Relaxed structures from a DFT study of an O vacancy in a stack of amorphous HfO2 between Pt(111) electrodes

They can include metastable forms and reference structures, such as a clean host or a free molecule. Learned potentials proposed many of the starting structures, and made any amorphous part.

A periodic cell (Hf46O92Pt75), relaxed in r2SCAN:
213
Lattice="10.0476 0 0 0.3865 10.0402 0 -0.5314 -0.224 28.2501" pbc="T T T"
Pt 2.745 3.181 0.019
Pt 9.028 7.301 0.012
Pt 4.271 8.513 0.016
Pt 4.622 1.225 0.144
Pt 5.396 3.834 0.148
Pt 6.256 6.456 0.093
Pt 3.543 5.868 0.194
Pt 8.925 1.467 2.071
Pt 7.05 3.503 2.247
Pt 9.752 4.151 2.223
Pt 8.549 8.887 2.156
Pt 3.471 0.099 2.35
Pt 6.237 0.837 2.266
Pt 1.543 2.109 2.314
Pt 7.816 6.167 2.285
Pt 0.457 6.81 2.34
Pt 5.857 8.168 2.251
Pt 1.173 9.488 2.286
Pt 4.25 2.81 2.413
Pt 2.361 4.803 2.402
Pt 5.079 5.489 2.437
Pt 3.119 7.51 2.412
Pt 7.813 0.35 4.462
Pt 0.402 1.066 4.537
Pt 5.873 2.364 4.51
Pt 8.584 3.037 4.469
Pt 7.411 7.72 4.531
Pt 5.454 9.71 4.507
Pt 3.097 1.723 4.592
Pt 1.185 3.784 4.601
Pt 3.889 4.433 4.649
Pt 6.674 5.048 4.559
Pt 9.337 5.715 4.606
Pt 4.684 7.083 4.633
Pt 10.067 8.399 4.582
Pt 1.936 6.447 4.728
Pt 2.677 9.078 4.668
Pt 4.729 1.239 6.717
Pt 7.448 1.938 6.729
Pt 5.518 3.92 6.743
Pt 2.742 3.339 6.837
Pt 6.247 6.621 6.839
Pt 7.064 9.306 6.765
Pt 9.341 -0.022 6.856
Pt 1.968 0.641 6.861
Pt 0.042 2.669 6.854
Pt 8.194 4.652 6.854
Pt 3.531 6.009 6.937
Pt 8.952 7.348 6.873
Pt 4.316 8.654 6.851
Pt 0.804 5.333 7.036
Pt 1.542 8.025 7.082
Pt 4.361 2.776 8.964
Pt 3.631 0.222 9.091
Pt 6.295 0.825 9.062
Pt 1.645 2.267 9.114
Pt 7.075 3.441 9.096
Pt 5.22 5.448 9.071
Pt 5.925 8.24 9.143
Pt 8.944 1.526 9.221
Pt 2.38 4.939 9.203
Pt 7.813 6.29 9.161
Pt 3.204 7.649 9.209
Pt 9.68 4.224 9.297
Pt 1.26 9.699 9.317
Pt 0.398 6.97 9.378
Pt 8.568 8.938 9.369
O 5.283 4.746 11.086
O 2.801 5.041 11.217
O 3.22 7.83 11.282
O 0.933 0.15 11.413
O 9.279 4.279 11.351
Hf 3.844 3.153 11.514
O 9.989 6.822 11.51
Hf 4.852 6.726 11.622
Hf 7.184 4.121 11.837
Hf 8.971 0.838 11.856
O 3.725 1.028 11.958
Hf 7.921 7.994 12.119
Hf 1.373 8.204 12.053
O 5.83 8.406 12.103
O 7.142 0.019 12.206
Hf 0.972 4.938 12.231
O 6.996 6.129 12.323
O 7.965 2.413 12.582
O 2.154 3.142 12.642
O 5.438 2.959 12.742
O 9.626 8.999 12.972
Hf 5.259 0.22 13.133
Hf 2.067 1.167 13.341
O 0.103 1.67 13.32
O 1.828 6.536 13.304
O 4.64 6.455 13.603
O 2.205 9.087 13.702
O 7.229 4.261 14.05
O 0.079 4.471 14.008
O 7.731 7.75 14.155
O 3.939 1.578 14.376
Hf 8.815 2.813 14.45
Hf 6.503 6.133 14.638
Hf 3.224 7.527 14.633
O 4.646 9.131 14.555
O 6.387 0.925 14.748
Hf 5.55 2.888 14.85
Hf 9.332 8.847 15.149
O 8.894 0.94 15.41
O 1.815 1.203 15.406
O 0.254 7.155 15.47
O 5.014 4.605 15.616
Hf 0.777 5.343 15.765
O 2.689 5.833 15.844
Hf 3.594 0.3 16.142
O 7.306 2.909 16.17
O 9.806 3.391 16.222
O 5.384 7.037 16.178
O 7.711 6.019 16.31
O 3.09 8.412 16.479
O 7.922 8.903 16.562
O 4.889 1.879 16.681
Hf 6.985 0.849 16.844
O 0.483 9.341 16.794
Hf 0.383 1.393 16.916
Hf 4.21 5.677 17.262
Hf 8.234 4.43 17.418
O 0.223 5.273 17.748
Hf 6.758 7.638 17.68
O 5.761 9.553 17.664
O 2.075 0.492 17.779
O 8.7 1.198 17.97
Hf 1.741 8.431 18.032
O 6 4.447 18.093
O 3.208 4.047 18.152
Hf 4.789 2.808 18.506
O 0.881 2.686 18.649
O 2.533 6.508 18.601
O 5.095 6.838 18.803
O 6.523 1.656 18.864
O 7.807 6.188 18.908
O 4.028 1.156 19.331
O 8.308 3.759 19.257
Hf 1.432 4.62 19.358
O 7.403 8.566 19.5
O 0.332 8.003 19.571
Hf 2.077 1.328 19.711
O 2.767 8.934 19.734
Hf 8.563 1.843 19.92
Hf 5.716 0.057 19.982
O 0.209 0.555 20.102
Hf 6.568 4.784 20.13
Hf 3.711 7.136 20.338
O 4.902 3.626 20.369
Hf 8.733 7.302 20.456
O 2.238 3.042 20.81
O 0.08 5.396 20.886
O 2.603 5.484 21.006
O 7.409 0.697 21.092
O 5.068 8.595 21.224
Hf 1.253 9.052 21.287
O 7.282 3.306 21.371
O 5.087 5.895 21.378
O 9.615 2.532 21.61
O 7.643 5.856 21.553
O 2.313 0.543 21.727
O 5.018 1.099 21.651
Hf 3.771 3.974 22.062
O 0.006 7.716 22.135
O 2.623 7.753 22.125
O 7.754 8.334 22.297
Hf 8.88 4.296 22.388
Hf 6.183 7.155 22.518
Hf 6.656 1.824 22.716
Hf 1.315 6.124 22.694
Hf 1.077 1.931 22.781
Hf 3.931 -0.103 22.872
O 0.248 0.007 23.022
O 0.878 4.087 23.087
O 2.93 2.575 23.349
O 5.427 3.542 23.256
O 2.98 5.242 23.701
O 9.357 5.817 23.695
O 5.102 8.281 23.834
Hf 9.135 8.821 23.813
O 7.902 0.652 23.937
O 7.941 3.214 23.941
O 5.3 0.876 24.004
O 6.256 6.003 24.134
O 0.816 7.663 24.691
O 2.885 0.203 24.761
O 0.585 2.286 24.789
Hf 2.197 3.805 24.935
Hf 6.071 4.204 25.116
O 7.979 7.747 25.183
Hf 8.731 1.795 25.415
Hf 9.306 6.16 25.647
Hf 5.779 7.577 25.604
O 4.113 3.261 25.663
Hf 1.959 9.016 25.731
O 9.529 -0.125 25.768
Hf 4.648 1.216 25.81
O 6.595 2.187 25.983
O 0.929 5.016 25.965
O 7.937 4.69 26.071
O 3.674 8 26.202
O 6.05 9.499 26.258
O 5.385 5.744 26.392
Pt 9.3 9.747 27.936
Pt 6.953 1.8 28.086
Pt -0.39 2.343 28.061
Pt 1.497 0.33 28.165
Pt 7.825 4.426 28.16
Pt 0.453 5.004 28.179
Pt 1.077 7.698 28.206
Pt 6.532 9.116 28.204

A periodic cell (Hf46O91Pt75), relaxed in HSE06:
212
Lattice="10.0476 0 0 0.3865 10.0402 0 -0.5314 -0.224 28.2501" pbc="T T T"
Pt 2.63 3.303 0.006
Pt 1.563 7.998 0.015
Pt 5.325 3.981 0.129
Pt 3.372 5.985 0.147
Pt 6.052 6.617 0.075
Pt 4.113 8.68 0.129
Pt 4.487 1.284 0.22
Pt 8.453 8.822 2.038
Pt 7.703 6.17 2.148
Pt 0.319 6.782 2.083
Pt 8.827 1.42 2.194
Pt 9.609 4.106 2.222
Pt 6.112 0.803 2.304
Pt 1.449 2.156 2.287
Pt 6.912 3.468 2.317
Pt 2.216 4.883 2.331
Pt 5.715 8.212 2.344
Pt 1.08 9.516 2.291
Pt 4.124 2.899 2.401
Pt 4.938 5.568 2.422
Pt 3.313 0.209 2.461
Pt 2.972 7.578 2.505
Pt 9.234 5.729 4.442
Pt 7.726 0.296 4.462
Pt 0.348 1.106 4.534
Pt 5.739 2.321 4.538
Pt 8.489 3.01 4.507
Pt 1.125 3.867 4.536
Pt 6.593 5.052 4.515
Pt 7.343 7.693 4.471
Pt 9.979 8.395 4.505
Pt 2.991 1.785 4.634
Pt 3.838 4.511 4.606
Pt 5.347 9.683 4.56
Pt 4.583 7.114 4.662
Pt 1.819 6.481 4.753
Pt 2.552 9.091 4.761
Pt 4.705 1.208 6.719
Pt 7.425 1.967 6.735
Pt 5.486 3.926 6.723
Pt 9.313 0.019 6.834
Pt 0.013 2.725 6.799
Pt 2.716 3.411 6.765
Pt 8.153 4.717 6.79
Pt 6.212 6.616 6.812
Pt 8.93 7.385 6.772
Pt 7.05 9.304 6.755
Pt 1.931 0.641 6.884
Pt 4.272 8.627 6.904
Pt 0.742 5.364 7.005
Pt 3.486 6.032 6.959
Pt 1.474 8.022 7.172
Pt 4.346 2.809 8.9
Pt 1.641 2.319 9.037
Pt 3.711 0.249 9.088
Pt 6.35 0.894 9.059
Pt 7.108 3.497 9.05
Pt 5.276 5.489 9.072
Pt 7.872 6.392 9.132
Pt 6 8.306 9.125
Pt 8.975 1.573 9.193
Pt 2.362 4.972 9.18
Pt 9.68 4.322 9.264
Pt 3.293 7.65 9.267
Pt 1.344 9.766 9.34
Pt 0.484 7.082 9.433
Pt 8.624 8.991 9.37
O 5.305 4.733 11.079
O 2.798 4.966 11.158
O 9.294 4.265 11.308
O 3.3 7.796 11.314
O 0.989 0.151 11.415
Hf 3.879 3.112 11.442
O 9.992 6.799 11.508
Hf 4.923 6.692 11.667
Hf 9.002 0.81 11.803
Hf 7.221 4.065 11.77
O 3.757 0.972 11.912
Hf 1.407 8.172 11.988
Hf 8.001 7.949 12.071
O 5.918 8.36 12.089
O 7.205 -0.026 12.222
Hf 0.995 4.885 12.169
O 7.061 6.071 12.368
O 8.021 2.383 12.549
O 2.174 3.08 12.569
O 5.47 2.86 12.684
O 9.687 8.971 12.946
Hf 5.307 0.183 13.073
Hf 2.082 1.125 13.236
O 1.879 6.482 13.22
O 0.117 1.618 13.321
O 4.725 6.443 13.67
O 2.239 9.049 13.659
O 7.206 4.141 14
O 0.123 4.419 13.985
O 7.844 7.704 14.151
O 3.967 1.559 14.324
Hf 8.865 2.788 14.425
O 4.685 9.095 14.492
Hf 6.709 6.06 14.621
Hf 3.185 7.459 14.559
O 6.409 0.879 14.756
Hf 5.591 2.833 14.797
Hf 9.411 8.826 15.109
O 1.854 1.151 15.348
O 8.921 0.899 15.435
O 0.48 7.233 15.386
O 5.034 4.519 15.639
Hf 0.681 5.354 15.747
O 2.684 5.79 15.864
Hf 3.598 0.303 15.995
O 8.268 5.639 15.958
O 7.348 2.844 16.181
O -0.168 3.297 16.226
O 5.757 6.864 16.333
O 3.296 8.335 16.438
O 8.004 8.848 16.585
O 4.94 1.755 16.694
Hf 7.086 0.822 16.83
O 0.613 9.318 16.761
Hf 0.473 1.35 16.882
Hf 4.288 5.645 17.206
Hf 8.295 4.317 17.442
O 2.206 0.445 17.755
O 0.346 5.183 17.791
Hf 6.828 7.741 17.825
O 5.933 9.521 17.945
O 8.818 1.161 17.995
Hf 1.929 8.422 17.972
O 3.332 4.016 18.126
O 6.12 4.402 18.084
Hf 4.935 2.771 18.489
O 1.028 2.585 18.628
O 2.717 6.524 18.605
O 7.944 6.163 18.69
O 6.643 1.646 18.877
O 5.284 6.66 18.999
Hf 1.61 4.503 19.267
O 4.168 1.178 19.424
O 8.315 3.774 19.395
O 0.473 8.139 19.405
Hf 2.222 1.206 19.712
O 7.562 8.513 19.715
O 2.85 8.944 19.766
Hf 8.613 1.843 19.906
Hf 5.833 0.051 20.093
Hf 6.489 4.976 20.124
Hf 9.023 7.145 20.188
O 4.915 3.693 20.339
O 0.309 0.683 20.388
Hf 3.807 7.118 20.415
O 2.241 2.951 20.84
O 0.176 5.369 20.788
O 2.688 5.396 20.945
O 7.439 0.812 21.166
O 5.194 8.63 21.322
Hf 1.266 9.038 21.364
O 7.678 6.134 21.469
O 9.47 2.612 21.63
O 7.135 3.603 21.589
O 5.096 5.899 21.596
O 2.45 0.49 21.758
O 5.077 1.174 21.767
O -0.042 7.701 21.904
Hf 3.793 3.941 22.095
O 2.593 7.663 22.067
Hf 8.877 4.428 22.29
Hf 1.324 6.077 22.52
Hf 1.066 1.94 22.592
Hf 6.654 1.982 22.766
Hf 6.292 7.145 22.827
Hf 4.024 -0.115 22.927
O 0.833 4.025 23.066
O 0.564 -0.02 23.259
O 2.864 2.557 23.357
O 7.464 8.581 23.416
O 5.364 3.562 23.478
O 9.562 6.001 23.587
O 2.891 5.183 23.66
O 4.758 8.083 23.838
O 7.967 1.12 24.041
O 5.466 0.731 24.142
O 8.321 3.648 24.056
O 6.748 5.872 24.287
O 0.672 2.068 24.805
O 3.069 0.173 24.93
Hf 1.992 3.763 24.909
Hf 7.579 9.486 25.133
O 2.014 8.043 25.235
Hf 0.979 -0.14 25.261
Hf 5.536 4.5 25.305
Hf 8.666 5.701 25.316
Hf 8.626 2.328 25.562
O 3.902 3.169 25.665
Hf 3.945 7.939 25.721
O 4.49 6.06 25.817
O 0.362 4.69 25.886
O 8.324 7.593 25.895
O 9.043 0.1 25.984
Hf 4.569 1.244 25.961
O 6.641 1.616 26.175
O 7.424 4.185 26.193
O 5.751 9.176 26.159
Pt 8.363 7.257 27.943
Pt 1.407 0.43 28.035
Pt 0.214 5.074 28.019
Pt 8.825 -0.187 28.058
Pt 6.755 1.697 28.243
Pt 9.512 2.408 28.151
Pt 7.518 4.487 28.209
Pt 6.289 9.033 28.179

A periodic cell (Hf46O91Pt75), relaxed in HSE06:
212
Lattice="10.0476 0 0 0.3865 10.0402 0 -0.5314 -0.224 28.2501" pbc="T T T"
Pt 9.082 7.168 0.05
Pt 6.382 6.271 0.136
Pt 1.663 7.816 0.099
Pt 4.399 8.362 0.058
Pt 4.636 1.109 0.16
Pt 5.455 3.691 0.182
Pt 3.64 5.727 0.234
Pt 8.849 1.467 2.079
Pt 9.686 4.098 2.16
Pt 8.529 8.791 2.23
Pt 6.234 0.778 2.284
Pt 1.446 2.04 2.252
Pt 6.973 3.426 2.324
Pt 2.318 4.749 2.331
Pt 7.806 6.062 2.343
Pt 5.87 8.105 2.277
Pt 3.449 0.049 2.383
Pt 4.163 2.728 2.397
Pt 0.451 6.743 2.449
Pt 1.161 9.4 2.41
Pt 5.095 5.418 2.47
Pt 3.158 7.453 2.471
Pt 7.735 0.355 4.475
Pt 0.312 1.093 4.469
Pt 5.712 2.304 4.537
Pt 8.5 3.032 4.485
Pt 1.146 3.802 4.517
Pt 5.381 9.666 4.525
Pt 2.963 1.692 4.573
Pt 3.843 4.413 4.605
Pt 6.64 5.006 4.605
Pt 7.405 7.699 4.559
Pt 9.313 5.668 4.657
Pt 4.689 7.059 4.652
Pt 10.017 8.361 4.691
Pt 2.595 9.036 4.748
Pt 1.934 6.414 4.767
Pt 4.628 1.221 6.711
Pt 7.368 1.977 6.721
Pt 5.478 3.94 6.746
Pt 9.272 0.025 6.818
Pt -0.01 2.712 6.777
Pt 2.716 3.373 6.777
Pt 6.221 6.636 6.848
Pt 7.004 9.317 6.763
Pt 1.874 0.637 6.861
Pt 8.162 4.698 6.882
Pt 8.922 7.382 6.938
Pt 4.235 8.623 6.873
Pt 3.503 6.004 6.954
Pt 0.776 5.333 7.061
Pt 1.479 7.997 7.182
Pt 4.324 2.818 8.93
Pt 6.288 0.891 9.047
Pt 1.609 2.334 9.014
Pt 3.656 0.281 9.067
Pt 7.077 3.5 9.077
Pt 5.213 5.472 9.072
Pt 5.892 8.295 9.12
Pt 8.923 1.584 9.159
Pt 2.303 5.008 9.227
Pt 7.799 6.388 9.192
Pt 9.661 4.337 9.313
Pt 3.185 7.704 9.273
Pt 1.276 9.786 9.323
Pt 8.551 9.011 9.365
Pt 0.414 7.097 9.463
O 5.301 4.774 11.056
O 2.821 5.05 11.201
O 9.294 4.301 11.335
O 3.258 7.861 11.306
O 0.925 0.169 11.356
Hf 3.869 3.18 11.481
O 9.979 6.848 11.519
Hf 4.896 6.755 11.596
Hf 8.982 0.861 11.81
Hf 7.205 4.14 11.805
O 3.746 1.057 11.956
Hf 1.383 8.23 12.024
Hf 7.95 8.013 12.091
O 5.869 8.428 12.097
O 7.172 0.038 12.207
Hf 1 4.954 12.194
O 7.009 6.146 12.32
O 7.988 2.434 12.558
O 2.18 3.16 12.619
O 5.461 2.993 12.722
O 9.652 9.029 12.95
Hf 5.287 0.241 13.103
Hf 2.104 1.202 13.339
O 0.126 1.678 13.288
O 1.84 6.56 13.279
O 4.67 6.478 13.585
O 2.223 9.12 13.664
O 7.265 4.274 14.031
O 0.113 4.484 13.983
O 7.78 7.757 14.138
O 3.985 1.596 14.369
Hf 8.856 2.829 14.412
O 4.666 9.149 14.516
Hf 6.538 6.147 14.601
Hf 3.24 7.552 14.579
O 6.411 0.943 14.739
Hf 5.587 2.908 14.823
Hf 9.367 8.861 15.114
O 8.924 0.959 15.396
O 1.864 1.229 15.394
O 0.293 7.178 15.468
O 5.06 4.63 15.597
Hf 0.806 5.361 15.722
O 2.72 5.849 15.808
Hf 3.678 0.293 16.121
O 7.341 2.926 16.15
O 9.834 3.412 16.193
O 5.433 7.056 16.155
O 7.744 6.027 16.296
O 3.125 8.421 16.438
O 7.978 8.928 16.552
O 4.931 1.92 16.667
Hf 7.031 0.872 16.81
O 0.521 9.365 16.767
Hf 0.43 1.404 16.878
Hf 4.247 5.705 17.207
Hf 8.263 4.438 17.39
O 5.768 9.579 17.531
Hf 6.78 7.68 17.633
O 0.272 5.271 17.72
O 2.12 0.483 17.762
O 8.747 1.242 17.959
Hf 1.784 8.451 17.982
O 3.262 4.07 18.124
O 6.053 4.455 18.085
Hf 4.842 2.824 18.485
O 0.973 2.678 18.6
O 2.573 6.535 18.563
O 5.132 6.859 18.764
O 6.563 1.648 18.869
O 7.838 6.241 18.896
O 8.348 3.791 19.25
O 4.087 1.169 19.336
Hf 1.501 4.597 19.27
O 7.408 8.631 19.477
O 0.357 8.053 19.551
Hf 2.125 1.295 19.691
O 2.792 8.948 19.711
Hf 8.571 1.872 19.9
Hf 5.744 0.11 20.05
O 0.244 0.605 20.135
Hf 6.589 4.831 20.109
O 4.927 3.662 20.337
Hf 3.754 7.148 20.291
Hf 8.744 7.363 20.402
O 2.245 2.996 20.81
O 0.14 5.412 20.846
O 2.68 5.432 20.91
O 7.44 0.752 21.15
O 5.082 8.645 21.238
O 5.141 5.947 21.337
Hf 1.286 9.051 21.265
O 7.275 3.369 21.366
O 7.691 5.922 21.53
O 9.581 2.581 21.593
O 2.352 0.508 21.744
O 5.057 1.173 21.696
Hf 3.794 3.909 22.038
O 0.037 7.718 22.125
O 2.622 7.686 22.052
Hf 8.904 4.367 22.337
O 7.768 8.396 22.269
Hf 1.359 6.055 22.494
Hf 6.194 7.197 22.509
Hf 1.057 1.929 22.715
Hf 6.714 1.874 22.769
O 0.214 0.029 22.947
Hf 3.985 -0.027 22.941
O 0.882 4.062 23.035
O 5.418 3.537 23.248
O 2.923 2.525 23.336
O 2.979 5.202 23.608
O 9.498 5.869 23.702
Hf 9.118 8.886 23.739
O 5.151 8.324 23.841
O 7.898 3.349 23.855
O 5.399 0.897 24.047
O 6.259 6.025 24.109
O 8.104 0.767 24.214
O 0.568 2.305 24.746
O 2.991 0.197 24.854
Hf 2.192 3.795 24.888
O 0.626 8.039 24.998
Hf 6.029 4.252 25.114
O 7.986 7.778 25.117
Hf 8.68 2.313 25.464
O 4.086 3.299 25.623
Hf 5.877 7.598 25.618
Hf 9.365 6.253 25.663
Hf 4.728 1.265 25.887
Hf 2.232 8.944 25.908
O 6.557 2.306 25.979
O 8.083 4.519 25.975
O 0.962 5.063 25.961
O 3.795 7.839 26.22
O 6.091 9.507 26.293
O 5.553 5.755 26.421
Pt -0.328 2.162 27.94
Pt 7.068 1.741 28.074
Pt 8.036 4.315 28.083
Pt 0.613 4.896 28.103
Pt 1.477 0.186 28.18
Pt 2.242 2.794 28.247
Pt 6.553 9.038 28.214
Pt 9.29 9.561 28.23

A periodic cell (Hf46O92Pt75), relaxed in HSE06:
213
Lattice="10.0476 0 0 0.3865 10.0402 0 -0.5314 -0.224 28.2501" pbc="T T T"
Pt 1.009 5.471 0.01
Pt 6.23 6.517 0.105
Pt 4.184 8.641 0.102
Pt 4.597 1.354 0.2
Pt 2.727 3.305 0.169
Pt 5.429 3.92 0.272
Pt 3.544 5.965 0.341
Pt 8.884 1.266 1.953
Pt 8.54 8.643 1.988
Pt 7.83 6.038 2.233
Pt 6.229 0.711 2.265
Pt 1.464 2.074 2.338
Pt 7.066 3.376 2.305
Pt 9.727 4.069 2.305
Pt 0.421 6.752 2.277
Pt 5.848 8.074 2.291
Pt 1.132 9.444 2.308
Pt 3.447 0.075 2.369
Pt 4.215 2.805 2.482
Pt 2.323 4.812 2.506
Pt 5.058 5.467 2.537
Pt 3.046 7.518 2.537
Pt 7.772 0.175 4.398
Pt 0.359 0.998 4.502
Pt 5.812 2.215 4.525
Pt 8.544 2.869 4.459
Pt 7.379 7.57 4.49
Pt 10.034 8.292 4.508
Pt 5.399 9.602 4.514
Pt 3.042 1.673 4.593
Pt 1.176 3.73 4.633
Pt 6.689 4.91 4.567
Pt 9.325 5.595 4.601
Pt 3.89 4.394 4.718
Pt 4.653 7.02 4.705
Pt 2.618 9.039 4.741
Pt 1.906 6.404 4.811
Pt 4.692 1.158 6.713
Pt 7.423 1.86 6.694
Pt 7.026 9.22 6.734
Pt 0.005 2.62 6.808
Pt 2.725 3.316 6.847
Pt 5.508 3.833 6.758
Pt 6.237 6.519 6.845
Pt 8.936 7.288 6.793
Pt 9.69 9.962 6.777
Pt 1.932 0.603 6.867
Pt 8.193 4.593 6.851
Pt 4.281 8.574 6.88
Pt 3.514 5.96 7.017
Pt 0.798 5.28 7.076
Pt 1.488 7.98 7.141
Pt 4.342 2.737 8.943
Pt 6.312 0.815 9.036
Pt 7.081 3.403 9.046
Pt 3.667 0.186 9.07
Pt 1.619 2.259 9.062
Pt 5.252 5.409 9.095
Pt 7.823 6.325 9.144
Pt 5.936 8.23 9.116
Pt 8.936 1.494 9.158
Pt 9.642 4.256 9.299
Pt 2.311 4.935 9.266
Pt 3.234 7.604 9.259
Pt 8.568 8.928 9.316
Pt 1.284 9.696 9.305
Pt 0.416 7.015 9.415
O 5.294 4.722 11.06
O 2.84 5.017 11.233
O 9.256 4.248 11.318
O 3.24 7.821 11.286
O 0.91 0.142 11.354
Hf 3.843 3.111 11.462
O 9.934 6.802 11.466
Hf 4.824 6.663 11.699
Hf 8.939 0.802 11.803
Hf 7.18 4.073 11.796
O 3.71 0.979 11.923
Hf 1.341 8.179 11.968
Hf 7.917 7.952 12.084
O 5.834 8.346 12.091
O 7.124 -0.032 12.179
Hf 0.971 4.883 12.175
O 6.985 6.079 12.377
O 7.955 2.369 12.544
O 2.108 3.079 12.533
O 5.421 2.898 12.696
O 9.617 8.979 12.919
Hf 5.239 0.169 13.093
O 1.809 6.503 13.192
Hf 2.035 1.128 13.25
O 0.07 1.621 13.286
O 2.162 9.071 13.622
O 4.63 6.457 13.681
O 7.183 4.154 13.984
O 0.083 4.44 13.966
O 7.785 7.727 14.145
O 3.907 1.582 14.329
Hf 8.826 2.792 14.416
O 4.584 9.106 14.498
Hf 6.657 6.066 14.635
Hf 3.08 7.485 14.572
O 6.346 0.867 14.74
Hf 5.547 2.846 14.803
Hf 9.351 8.852 15.127
O 1.785 1.15 15.335
O 8.877 0.906 15.403
O 0.506 7.304 15.361
O 5.022 4.555 15.622
Hf 0.607 5.399 15.742
O 2.624 5.796 15.836
O 8.263 5.672 15.929
Hf 3.534 0.324 16.02
O 7.299 2.852 16.13
O 9.836 3.32 16.192
O 5.728 6.89 16.3
O 3.215 8.343 16.458
O 7.952 8.862 16.588
O 4.897 1.786 16.672
Hf 7.024 0.836 16.83
O 0.503 9.357 16.82
Hf 0.418 1.388 16.9
Hf 4.219 5.695 17.188
Hf 8.256 4.316 17.413
O 2.155 0.482 17.723
O 0.29 5.226 17.758
Hf 6.756 7.745 17.842
O 8.722 1.297 17.948
O 5.904 9.561 17.91
Hf 1.836 8.454 17.986
O 3.306 4.087 18.13
O 6.119 4.394 18.074
Hf 4.862 2.792 18.473
O 1.021 2.665 18.569
O 2.601 6.539 18.584
O 7.889 6.184 18.715
O 6.578 1.678 18.896
O 5.154 6.742 18.87
O 8.396 3.818 19.33
Hf 1.549 4.584 19.293
O 4.089 1.19 19.364
O 0.422 8.038 19.485
Hf 2.14 1.298 19.693
O 2.785 8.982 19.725
O 7.44 8.47 19.756
Hf 8.558 1.886 19.928
Hf 5.773 0.076 20.073
O 0.219 0.621 20.086
Hf 6.519 4.873 20.107
O 4.902 3.679 20.317
Hf 8.929 7.12 20.264
Hf 3.707 7.149 20.357
O 2.243 3.037 20.778
O 0.099 5.45 20.859
O 2.614 5.482 20.968
O 7.44 0.747 21.155
O 5.066 8.64 21.27
Hf 1.188 9.103 21.274
O 7.232 3.408 21.39
O 5.073 5.911 21.423
O 7.639 5.999 21.51
O 9.577 2.589 21.61
O 2.304 0.552 21.741
O 5.042 1.155 21.689
Hf 3.781 4.021 22.027
O 2.515 7.75 22.037
O 9.875 7.831 22.062
Hf 8.868 4.369 22.334
Hf 6.179 7.235 22.587
Hf 1.063 1.989 22.741
Hf 1.29 6.203 22.729
Hf 6.673 1.889 22.765
Hf 3.928 -0.021 22.919
O 0.236 0.065 23.023
O 0.87 4.147 23.039
O 7.546 8.529 22.975
O 2.929 2.606 23.298
O 5.418 3.614 23.293
O 2.976 5.289 23.654
O 9.367 5.882 23.676
O 4.836 8.235 23.823
O 7.938 3.329 23.916
O 7.972 0.82 24.037
O 5.317 0.922 24.043
Hf 9.182 8.936 23.982
O 6.273 6.139 24.251
O 0.954 7.738 24.582
O 2.911 0.274 24.84
O 0.604 2.38 24.76
Hf 2.234 3.834 24.889
Hf 6.049 4.256 25.142
Hf 8.747 2.018 25.439
O 4.084 3.274 25.65
Hf 9.373 5.989 25.652
Hf 5.407 7.583 25.65
O 8.362 7.729 25.654
Hf 1.92 9.106 25.736
O -0.441 0.009 25.782
Hf 4.662 1.266 25.864
O 6.565 2.274 26.009
O 1.074 5.048 25.985
O 8.007 4.545 26.064
O 5.973 9.444 26.204
O 3.516 7.956 26.291
O 5.312 5.711 26.447
Pt 8.913 0.083 27.802
Pt 8.392 7.614 27.813
Pt 6.925 1.966 28.073
Pt -0.398 2.588 28.135
Pt 7.887 4.742 28.145
Pt 1.486 0.463 28.208
Pt 0.999 7.887 28.214
Pt 6.33 9.236 28.169
